Relaxed structures from a DFT study of interstitial Ti in Ge (Fd-3m)

They can include metastable forms and reference structures, such as a clean host or a free molecule. Learned potentials proposed many of the starting structures, and made any amorphous part.

A periodic cell (Ge216Ti, charge +1, net moment 3 μB), relaxed in HSE06:
217
Lattice="-16.9712 0.0001 0 -0.0001 16.9732 0 0 0 -16.9735" pbc="T T T"
Ge -10.611 0.705 -16.262
Ge -4.963 0.694 -16.256
Ge -13.431 3.539 -16.262
Ge -2.108 3.549 -16.256
Ge -16.259 6.371 -16.261
Ge -10.608 6.367 -16.264
Ge -13.434 9.195 -16.264
Ge -7.78 9.196 -16.264
Ge -2.119 9.198 -16.262
Ge -16.262 12.021 -16.264
Ge -10.608 12.022 -16.264
Ge -4.953 12.019 -16.262
Ge -7.784 14.846 -16.261
Ge -13.434 14.85 -16.264
Ge -16.245 0.722 -16.247
Ge -7.797 3.522 -16.247
Ge -4.936 6.384 -16.247
Ge -2.135 14.833 -16.247
Ge -12.021 7.781 -14.85
Ge -14.848 10.608 -14.85
Ge -9.194 10.609 -14.85
Ge -12.021 2.122 -14.849
Ge -6.365 2.119 -14.842
Ge -0.706 2.124 -14.842
Ge -14.847 4.952 -14.849
Ge -9.201 4.954 -14.843
Ge -3.533 4.952 -14.842
Ge -6.367 7.788 -14.843
Ge -0.706 7.782 -14.849
Ge -3.536 10.608 -14.849
Ge -12.021 13.436 -14.85
Ge -6.365 13.435 -14.849
Ge -0.703 13.429 -14.843
Ge -14.841 16.263 -14.843
Ge -9.195 16.265 -14.849
Ge -3.538 16.265 -14.842
Ge -13.432 0.708 -13.433
Ge -7.782 0.705 -13.433
Ge -2.12 0.707 -13.434
Ge -16.26 3.539 -13.433
Ge -10.611 3.536 -13.433
Ge -4.95 3.537 -13.434
Ge -13.434 6.367 -13.436
Ge -7.78 6.367 -13.435
Ge -2.118 6.369 -13.433
Ge -16.262 9.195 -13.436
Ge -10.607 9.194 -13.437
Ge -4.949 9.198 -13.433
Ge -13.435 12.022 -13.436
Ge -7.78 12.022 -13.436
Ge -2.122 12.019 -13.433
Ge -4.953 14.848 -13.433
Ge -16.262 14.85 -13.435
Ge -10.608 14.85 -13.436
Ge -14.847 2.122 -12.022
Ge -9.195 2.122 -12.023
Ge -3.536 2.122 -12.022
Ge -12.021 4.953 -12.023
Ge -6.366 4.953 -12.023
Ge -0.705 4.953 -12.022
Ge -14.848 7.781 -12.023
Ge -9.194 7.781 -12.022
Ge -3.535 7.782 -12.023
Ge -12.021 10.609 -12.023
Ge -6.366 10.608 -12.022
Ge -0.705 10.608 -12.023
Ge -14.848 13.436 -12.022
Ge -9.194 13.436 -12.023
Ge -3.536 13.435 -12.023
Ge -12.021 16.264 -12.022
Ge -6.366 16.264 -12.022
Ge -0.705 16.264 -12.023
Ge -16.26 0.705 -10.612
Ge -10.611 0.708 -10.612
Ge -4.951 0.707 -10.611
Ge -13.431 3.536 -10.612
Ge -7.782 3.539 -10.612
Ge -2.12 3.537 -10.611
Ge -16.262 6.367 -10.61
Ge -10.608 6.367 -10.609
Ge -4.952 6.369 -10.612
Ge -13.435 9.195 -10.609
Ge -7.78 9.195 -10.609
Ge -2.122 9.198 -10.612
Ge -16.262 12.022 -10.609
Ge -10.607 12.022 -10.609
Ge -4.949 12.019 -10.612
Ge -2.118 14.848 -10.612
Ge -13.434 14.85 -10.609
Ge -7.78 14.85 -10.61
Ge -12.021 2.122 -9.196
Ge -6.365 2.124 -9.203
Ge -0.706 2.12 -9.203
Ge -14.841 4.955 -9.202
Ge -9.195 4.952 -9.196
Ge -3.538 4.952 -9.203
Ge -12.02 7.781 -9.195
Ge -6.365 7.782 -9.196
Ge -0.703 7.788 -9.202
Ge -14.848 10.609 -9.195
Ge -9.194 10.608 -9.195
Ge -3.535 10.608 -9.196
Ge -12.022 13.436 -9.195
Ge -6.368 13.429 -9.202
Ge -0.706 13.435 -9.196
Ge -14.847 16.265 -9.196
Ge -9.201 16.263 -9.202
Ge -3.533 16.265 -9.203
Ge -13.431 0.705 -7.783
Ge -7.797 0.721 -7.798
Ge -2.108 0.694 -7.79
Ge -16.245 3.523 -7.798
Ge -10.611 3.539 -7.783
Ge -4.963 3.549 -7.789
Ge -13.434 6.367 -7.781
Ge -7.784 6.37 -7.785
Ge -2.135 6.384 -7.798
Ge -16.262 9.196 -7.781
Ge -10.608 9.195 -7.781
Ge -4.953 9.198 -7.783
Ge -13.434 12.022 -7.781
Ge -7.78 12.021 -7.781
Ge -2.118 12.019 -7.783
Ge -16.259 14.846 -7.785
Ge -4.936 14.833 -7.798
Ge -10.609 14.85 -7.781
Ge -14.84 2.12 -6.366
Ge -9.202 2.124 -6.366
Ge -3.535 2.122 -6.415
Ge -12.022 4.953 -6.367
Ge -6.37 4.957 -6.371
Ge -0.648 5.009 -6.423
Ge -14.841 7.788 -6.368
Ge -9.195 7.782 -6.366
Ge -3.538 7.789 -6.366
Ge -12.021 10.609 -6.367
Ge -6.366 10.609 -6.367
Ge -0.705 10.608 -6.367
Ge -14.847 13.435 -6.366
Ge -9.201 13.429 -6.368
Ge -3.533 13.428 -6.366
Ge -6.422 16.208 -6.423
Ge -12.02 16.264 -6.367
Ge -0.701 16.26 -6.371
Ge -5.019 0.638 -5.02
Ge -16.253 0.695 -4.963
Ge -10.61 0.707 -4.951
Ge -13.432 3.537 -4.951
Ge -7.788 3.549 -4.963
Ge -2.051 3.606 -5.02
Ge -10.611 6.369 -4.953
Ge -4.963 6.375 -4.963
Ge -7.782 9.198 -4.953
Ge -2.12 9.198 -4.951
Ge -16.26 12.019 -4.953
Ge -4.951 12.02 -4.951
Ge -13.432 14.848 -4.953
Ge -2.108 14.842 -4.963
Ge -16.245 6.384 -4.936
Ge -13.431 9.198 -4.95
Ge -10.611 12.019 -4.95
Ge -7.797 14.833 -4.936
Ge -12.021 2.122 -3.536
Ge -6.414 2.122 -3.536
Ti -3.535 2.122 -3.536
Ge -0.657 2.122 -3.536
Ge -14.84 4.952 -3.534
Ge -9.202 4.952 -3.538
Ge -3.535 5 -3.536
Ge -12.021 7.782 -3.536
Ge -6.365 7.789 -3.538
Ge -0.706 7.789 -3.534
Ge -14.847 10.609 -3.536
Ge -9.195 10.608 -3.536
Ge -3.536 10.608 -3.536
Ge -12.021 13.435 -3.536
Ge -6.365 13.428 -3.533
Ge -0.706 13.428 -3.538
Ge -3.536 16.216 -3.536
Ge -14.84 16.265 -3.538
Ge -9.202 16.265 -3.533
Ge -2.051 0.638 -2.052
Ge -13.432 0.707 -2.121
Ge -7.789 0.694 -2.108
Ge -16.254 3.549 -2.109
Ge -10.61 3.537 -2.121
Ge -5.019 3.606 -2.052
Ge -13.431 6.369 -2.119
Ge -7.797 6.384 -2.136
Ge -2.108 6.375 -2.109
Ge -16.26 9.198 -2.118
Ge -10.611 9.198 -2.122
Ge -4.951 9.197 -2.121
Ge -13.432 12.019 -2.122
Ge -7.782 12.019 -2.119
Ge -2.121 12.02 -2.121
Ge -16.245 14.833 -2.135
Ge -10.611 14.848 -2.119
Ge -4.963 14.841 -2.108
Ge -14.84 2.124 -0.706
Ge -9.202 2.119 -0.706
Ge -3.535 2.122 -0.657
Ge -12.02 4.953 -0.705
Ge -0.701 4.957 -0.701
Ge -14.847 7.782 -0.706
Ge -9.201 7.788 -0.703
Ge -3.533 7.789 -0.706
Ge -12.021 10.608 -0.705
Ge -6.366 10.608 -0.705
Ge -0.705 10.609 -0.705
Ge -14.841 13.429 -0.703
Ge -9.195 13.435 -0.706
Ge -3.538 13.428 -0.706
Ge -12.022 16.264 -0.705
Ge -6.37 16.26 -0.701
Ge -6.422 5.009 -0.649
Ge -0.649 16.208 -0.649

A periodic cell (Ge216Ti, charge +2, net moment 2 μB), relaxed in HSE06:
217
Lattice="-16.9712 0.0001 0 -0.0001 16.9732 0 0 0 -16.9735" pbc="T T T"
Ge -10.598 0.716 -16.276
Ge -4.95 0.711 -16.269
Ge -16.322 0.782 -16.325
Ge -13.436 3.548 -16.267
Ge -7.776 3.538 -16.269
Ge -2.131 3.547 -16.272
Ge -16.267 6.366 -16.269
Ge -10.604 6.365 -16.269
Ge -4.951 6.364 -16.269
Ge -13.434 9.18 -16.272
Ge -7.767 9.184 -16.272
Ge -2.127 9.189 -16.268
Ge -16.277 12.01 -16.28
Ge -10.532 11.965 -16.325
Ge -4.949 12.02 -16.269
Ge -13.439 14.848 -16.344
Ge -7.767 14.851 -16.266
Ge -2.136 14.853 -16.272
Ge -12.009 2.129 -14.867
Ge -6.363 2.125 -14.857
Ge -14.851 4.957 -14.853
Ge -9.19 4.952 -14.857
Ge -3.542 4.953 -14.851
Ge -12.021 7.773 -14.854
Ge -6.361 7.774 -14.851
Ge -0.715 7.774 -14.855
Ge -14.875 10.583 -14.876
Ge -3.542 10.601 -14.855
Ge -11.983 13.355 -14.935
Ge -6.358 13.436 -14.853
Ge -0.733 13.412 -14.877
Ge -14.932 16.305 -14.934
Ge -9.186 16.278 -14.867
Ge -3.543 16.267 -14.854
Ge -0.73 2.146 -14.835
Ge -9.169 10.585 -14.835
Ge -13.415 0.739 -13.417
Ge -7.768 0.705 -13.438
Ge -2.136 0.71 -13.439
Ge -16.264 3.548 -13.438
Ge -10.609 3.547 -13.438
Ge -4.952 3.537 -13.438
Ge -13.436 6.365 -13.438
Ge -7.777 6.363 -13.438
Ge -2.125 6.363 -13.437
Ge -16.27 9.18 -13.436
Ge -10.604 9.18 -13.439
Ge -4.953 9.191 -13.437
Ge -13.439 11.946 -13.441
Ge -7.767 12.023 -13.438
Ge -2.136 12.017 -13.436
Ge -16.341 14.848 -13.441
Ti -13.418 14.869 -13.42
Ge -10.576 14.873 -13.417
Ge -4.95 14.852 -13.438
Ge -14.865 2.129 -12.011
Ge -3.541 2.127 -12.019
Ge -9.159 2.156 -12.042
Ge -12.02 4.957 -12.022
Ge -6.355 4.96 -12.024
Ge -0.71 4.953 -12.018
Ge -14.852 7.773 -12.022
Ge -9.187 7.775 -12.019
Ge -3.536 7.779 -12.023
Ge -12.001 10.587 -12.003
Ge -6.362 10.605 -12.018
Ge -0.722 10.594 -12.035
Ge -14.932 13.355 -11.983
Ge -9.186 13.423 -12.011
Ge -3.543 13.435 -12.022
Ge -6.358 16.268 -12.021
Ge -0.729 16.286 -12.002
Ge -11.909 16.379 -11.909
Ge -16.274 0.716 -10.6
Ge -4.95 0.711 -10.605
Ge -13.435 3.546 -10.611
Ge -2.125 3.539 -10.607
Ge -7.76 3.554 -10.6
Ge -16.267 6.365 -10.605
Ge -10.604 6.365 -10.605
Ge -4.946 6.37 -10.605
Ge -13.437 9.18 -10.606
Ge -7.776 9.191 -10.607
Ge -2.127 9.188 -10.602
Ge -10.598 12.013 -10.6
Ge -4.95 12.02 -10.605
Ge -13.415 14.872 -10.576
Ge -7.768 14.852 -10.611
Ge -2.136 14.85 -10.606
Ge -10.504 0.81 -10.506
Ge -16.322 11.965 -10.534
Ge -6.359 2.125 -9.191
Ge -0.717 2.129 -9.186
Ge -12.04 2.155 -9.161
Ge -14.854 4.952 -9.191
Ge -9.189 4.956 -9.191
Ge -3.536 4.953 -9.192
Ge -12.018 7.774 -9.189
Ge -6.362 7.779 -9.192
Ge -0.709 7.777 -9.191
Ge -14.833 10.585 -9.17
Ge -9.185 10.599 -9.186
Ge -3.538 10.607 -9.191
Ge -12.009 13.422 -9.187
Ge -6.363 13.433 -9.191
Ge -0.73 13.454 -9.17
Ge -9.16 16.247 -9.161
Ge -14.865 16.279 -9.187
Ge -3.541 16.27 -9.189
Ge -13.435 0.705 -7.769
Ge -7.761 0.716 -7.762
Ge -2.125 0.709 -7.777
Ge -16.267 3.538 -7.777
Ge -4.948 3.54 -7.776
Ge -10.599 3.554 -7.762
Ge -13.436 6.363 -7.779
Ge -7.775 6.368 -7.776
Ge -2.123 6.365 -7.777
Ge -16.27 9.184 -7.768
Ge -10.606 9.19 -7.777
Ge -4.95 9.192 -7.777
Ge -13.436 12.023 -7.768
Ge -7.776 12.02 -7.777
Ge -2.132 12.017 -7.768
Ge -16.265 14.851 -7.768
Ge -10.609 14.852 -7.769
Ge -4.952 14.851 -7.779
Ge -14.854 2.125 -6.364
Ge -9.189 2.125 -6.36
Ge -3.536 2.124 -6.363
Ge -12.022 4.96 -6.356
Ge -6.363 4.952 -6.364
Ge -0.709 4.952 -6.364
Ge -14.849 7.774 -6.362
Ge -9.191 7.779 -6.363
Ge -3.537 7.779 -6.364
Ge -12.016 10.605 -6.362
Ge -6.363 10.607 -6.364
Ge -0.709 10.606 -6.361
Ge -14.851 13.436 -6.359
Ge -9.19 13.433 -6.364
Ge -3.542 13.438 -6.362
Ge -12.02 16.268 -6.359
Ge -6.355 16.265 -6.356
Ge -0.711 16.271 -6.362
Ge -16.267 0.711 -4.951
Ge -10.604 0.711 -4.95
Ge -13.436 3.537 -4.953
Ge -2.123 3.539 -4.951
Ge -16.266 6.365 -4.951
Ge -4.949 6.366 -4.95
Ge -13.435 9.191 -4.953
Ge -7.776 9.192 -4.951
Ge -2.124 9.192 -4.95
Ge -10.603 12.02 -4.951
Ge -4.95 12.02 -4.951
Ge -13.436 14.852 -4.951
Ge -7.777 14.851 -4.953
Ge -2.125 14.852 -4.953
Ge -4.946 0.711 -4.946
Ge -7.775 3.54 -4.948
Ge -10.603 6.369 -4.946
Ge -16.267 12.02 -4.95
Ge -12.018 2.127 -3.541
Ge -6.362 2.124 -3.536
Ge -0.709 2.125 -3.539
Ge -14.849 4.954 -3.542
Ge -9.191 4.953 -3.536
Ge -3.537 4.951 -3.537
Ge -12.022 7.779 -3.536
Ge -6.364 7.779 -3.537
Ge -0.71 7.777 -3.539
Ge -14.853 10.601 -3.542
Ge -9.19 10.607 -3.539
Ge -3.538 10.606 -3.539
Ge -12.021 13.435 -3.543
Ge -6.361 13.438 -3.542
Ge -0.715 13.434 -3.542
Ge -14.852 16.267 -3.543
Ge -9.187 16.27 -3.541
Ge -3.536 16.266 -3.536
Ge -13.437 0.71 -2.136
Ge -7.776 0.709 -2.125
Ge -2.127 0.714 -2.127
Ge -16.27 3.548 -2.132
Ge -10.606 3.539 -2.125
Ge -4.95 3.539 -2.123
Ge -13.435 6.363 -2.125
Ge -7.776 6.365 -2.123
Ge -2.124 6.366 -2.124
Ge -16.266 9.189 -2.127
Ge -10.601 9.189 -2.127
Ge -4.95 9.192 -2.124
Ge -13.434 12.017 -2.136
Ge -7.767 12.017 -2.132
Ge -2.126 12.021 -2.127
Ge -16.27 14.853 -2.136
Ge -10.604 14.85 -2.136
Ge -4.953 14.852 -2.125
Ge -14.833 2.146 -0.731
Ge -9.185 2.129 -0.717
Ge -3.538 2.125 -0.709
Ge -12.016 4.954 -0.71
Ge -6.363 4.952 -0.709
Ge -0.709 4.955 -0.709
Ge -14.853 7.774 -0.715
Ge -9.19 7.777 -0.709
Ge -3.538 7.777 -0.71
Ge -12.033 10.594 -0.722
Ge -6.36 10.606 -0.709
Ge -0.719 10.597 -0.719
Ge -14.875 13.413 -0.733
Ge -3.542 13.434 -0.715
Ge -9.168 13.455 -0.731
Ge -12.001 16.286 -0.729
Ge -6.362 16.271 -0.71
Ge -0.722 16.254 -0.722

A periodic cell (Ge216Ti, charge +2, net moment 2 μB), relaxed in HSE06:
217
Lattice="-16.9712 0.0001 0 -0.0001 16.9732 0 0 0 -16.9735" pbc="T T T"
Ge -16.249 0.719 -16.252
Ge -10.609 0.702 -16.263
Ge -13.429 3.54 -16.259
Ge -16.252 6.377 -16.255
Ge -10.611 6.367 -16.264
Ge -4.938 6.38 -16.252
Ge -13.433 9.196 -16.264
Ge -7.781 9.196 -16.265
Ge -2.118 9.2 -16.259
Ge -16.262 12.019 -16.264
Ge -10.608 12.021 -16.265
Ge -4.955 12.02 -16.263
Ge -13.433 14.849 -16.265
Ge -7.786 14.844 -16.257
Ge -4.97 0.687 -16.245
Ge -7.802 3.519 -16.243
Ge -2.096 3.561 -16.241
Ge -2.138 14.827 -16.243
Ge -9.195 10.609 -14.85
Ge -12.021 13.435 -14.85
Ge -12.019 2.121 -14.849
Ge -6.367 2.123 -14.837
Ge -0.701 2.12 -14.837
Ge -14.845 4.952 -14.847
Ge -9.204 4.956 -14.842
Ge -3.537 4.956 -14.837
Ge -12.021 7.782 -14.85
Ge -6.371 7.785 -14.847
Ge -0.705 7.784 -14.847
Ge -14.847 10.608 -14.849
Ge -3.536 10.611 -14.849
Ge -6.365 13.434 -14.848
Ge -0.701 13.426 -14.842
Ge -14.844 16.259 -14.847
Ge -9.195 16.265 -14.848
Ge -3.534 16.263 -14.837
Ge -13.435 0.708 -13.437
Ge -7.784 0.704 -13.432
Ge -2.119 0.706 -13.431
Ge -16.256 3.54 -13.432
Ge -10.61 3.535 -13.432
Ge -4.95 3.538 -13.431
Ge -13.433 6.368 -13.435
Ge -7.781 6.367 -13.435
Ge -2.118 6.372 -13.432
Ge -16.261 9.196 -13.435
Ge -10.607 9.195 -13.437
Ge -4.949 9.194 -13.437
Ge -13.434 12.022 -13.437
Ge -7.781 12.021 -13.437
Ge -2.122 12.02 -13.432
Ge -16.262 14.849 -13.435
Ge -10.609 14.849 -13.437
Ge -4.953 14.846 -13.432
Ge -14.846 2.121 -12.02
Ge -9.194 2.122 -12.021
Ge -3.535 2.122 -12.023
Ge -12.02 4.953 -12.022
Ge -6.368 4.953 -12.023
Ge -0.704 4.953 -12.024
Ge -14.847 7.782 -12.023
Ge -9.195 7.781 -12.023
Ge -3.536 7.782 -12.02
Ge -12.022 10.608 -12.024
Ge -6.368 10.604 -12.027
Ge -0.705 10.609 -12.022
Ge -14.848 13.435 -12.023
Ge -9.196 13.434 -12.025
Ge -3.535 13.436 -12.021
Ge -12.025 16.262 -12.027
Ge -6.367 16.263 -12.023
Ge -0.704 16.262 -12.023
Ge -16.261 0.702 -10.611
Ge -10.616 0.708 -10.618
Ge -4.951 0.706 -10.615
Ge -13.429 3.535 -10.612
Ge -7.781 3.541 -10.61
Ge -2.12 3.537 -10.615
Ge -16.262 6.367 -10.612
Ge -10.608 6.367 -10.61
Ge -4.955 6.368 -10.611
Ge -13.434 9.195 -10.609
Ge -7.781 9.194 -10.611
Ge -2.122 9.2 -10.612
Ge -16.262 12.021 -10.61
Ge -10.608 12.021 -10.61
Ge -4.949 12.013 -10.618
Ge -13.435 14.849 -10.611
Ge -7.782 14.848 -10.614
Ge -2.117 14.848 -10.61
Ge -12.019 2.122 -9.195
Ge -6.362 2.122 -9.204
Ge -0.707 2.122 -9.205
Ge -14.839 4.956 -9.205
Ge -9.195 4.953 -9.196
Ge -3.535 4.951 -9.205
Ge -12.021 7.781 -9.197
Ge -6.365 7.783 -9.197
Ge -0.701 7.789 -9.205
Ge -14.848 10.609 -9.197
Ge -9.196 10.606 -9.198
Ge -3.535 10.61 -9.195
Ge -12.023 13.434 -9.198
Ge -6.373 13.419 -9.212
Ge -0.704 13.435 -9.196
Ge -14.846 16.265 -9.197
Ge -9.21 16.257 -9.212
Ge -3.535 16.268 -9.204
Ge -13.43 0.704 -7.785
Ge -7.811 0.726 -7.813
Ge -2.106 0.695 -7.787
Ge -16.24 3.519 -7.804
Ge -10.608 3.541 -7.783
Ge -4.962 3.551 -7.786
Ge -13.433 6.367 -7.783
Ge -7.786 6.374 -7.787
Ge -2.138 6.388 -7.804
Ge -16.262 9.196 -7.783
Ge -10.609 9.194 -7.782
Ge -4.953 9.199 -7.785
Ge -13.435 12.021 -7.782
Ge -7.782 12.017 -7.783
Ge -2.117 12.021 -7.783
Ge -16.255 14.844 -7.787
Ge -10.612 14.848 -7.783
Ge -4.931 14.818 -7.813
Ge -6.466 16.163 -6.468
Ge -14.835 2.123 -6.368
Ge -9.203 2.122 -6.363
Ge -3.556 2.101 -6.397
Ge -12.021 4.953 -6.369
Ge -6.373 4.96 -6.374
Ge -0.649 5.008 -6.44
Ge -14.844 7.785 -6.372
Ge -9.195 7.783 -6.366
Ge -3.534 7.794 -6.368
Ge -12.025 10.604 -6.369
Ge -6.367 10.608 -6.368
Ge -0.704 10.608 -6.369
Ge -14.846 13.434 -6.366
Ge -9.21 13.419 -6.374
Ge -3.535 13.427 -6.363
Ge -12.021 16.263 -6.369
Ge -0.697 16.257 -6.374
Ge -5.063 0.596 -5.063
Ge -16.243 0.687 -4.971
Ge -10.613 0.706 -4.952
Ge -13.428 3.538 -4.951
Ge -7.785 3.551 -4.963
Ge -2.039 3.619 -4.99
Ge -10.61 6.368 -4.956
Ge -4.97 6.386 -4.971
Ge -13.435 9.194 -4.95
Ge -7.784 9.199 -4.954
Ge -2.119 9.201 -4.951
Ge -16.261 12.02 -4.956
Ge -4.951 12.016 -4.952
Ge -13.43 14.846 -4.954
Ge -2.106 14.845 -4.963
Ge -16.249 6.38 -4.939
Ge -10.616 12.013 -4.95
Ge -7.811 14.818 -4.932
Ge -6.396 2.101 -3.557
Ti -3.552 2.104 -3.553
Ge -3.556 16.235 -3.557
Ge -12.021 2.122 -3.536
Ge -0.63 2.126 -3.532
Ge -14.835 4.956 -3.538
Ge -9.204 4.951 -3.536
Ge -3.531 5.027 -3.532
Ge -12.019 7.783 -3.537
Ge -6.367 7.794 -3.535
Ge -0.701 7.794 -3.538
Ge -14.847 10.611 -3.537
Ge -9.194 10.61 -3.536
Ge -3.535 10.609 -3.536
Ge -12.019 13.436 -3.536
Ge -6.362 13.427 -3.536
Ge -0.707 13.426 -3.536
Ge -14.835 16.263 -3.535
Ge -9.203 16.268 -3.536
Ge -13.428 0.706 -2.12
Ge -7.785 0.695 -2.107
Ge -10.613 3.537 -2.121
Ge -16.238 3.561 -2.097
Ge -13.429 6.372 -2.118
Ge -7.802 6.388 -2.139
Ge -2.096 6.391 -2.097
Ge -16.256 9.2 -2.118
Ge -10.61 9.2 -2.123
Ge -4.95 9.201 -2.12
Ge -13.429 12.02 -2.123
Ge -7.781 12.022 -2.117
Ge -2.12 12.017 -2.121
Ge -16.24 14.827 -2.139
Ge -10.608 14.848 -2.117
Ge -4.962 14.845 -2.107
Ge -2.038 0.668 -2.039
Ge -4.989 3.618 -2.04
Ge -14.835 2.12 -0.702
Ge -9.204 2.122 -0.707
Ge -12.022 4.953 -0.705
Ge -0.693 4.964 -0.694
Ge -14.845 7.784 -0.706
Ge -9.204 7.79 -0.701
Ge -3.537 7.794 -0.702
Ge -12.02 10.609 -0.705
Ge -6.368 10.608 -0.705
Ge -0.704 10.607 -0.705
Ge -14.839 13.426 -0.701
Ge -9.195 13.435 -0.705
Ge -3.535 13.426 -0.707
Ge -12.021 16.262 -0.705
Ge -6.373 16.257 -0.698
Ge -3.531 2.125 -0.63
Ge -6.438 5.008 -0.649
Ge -0.649 16.191 -0.649
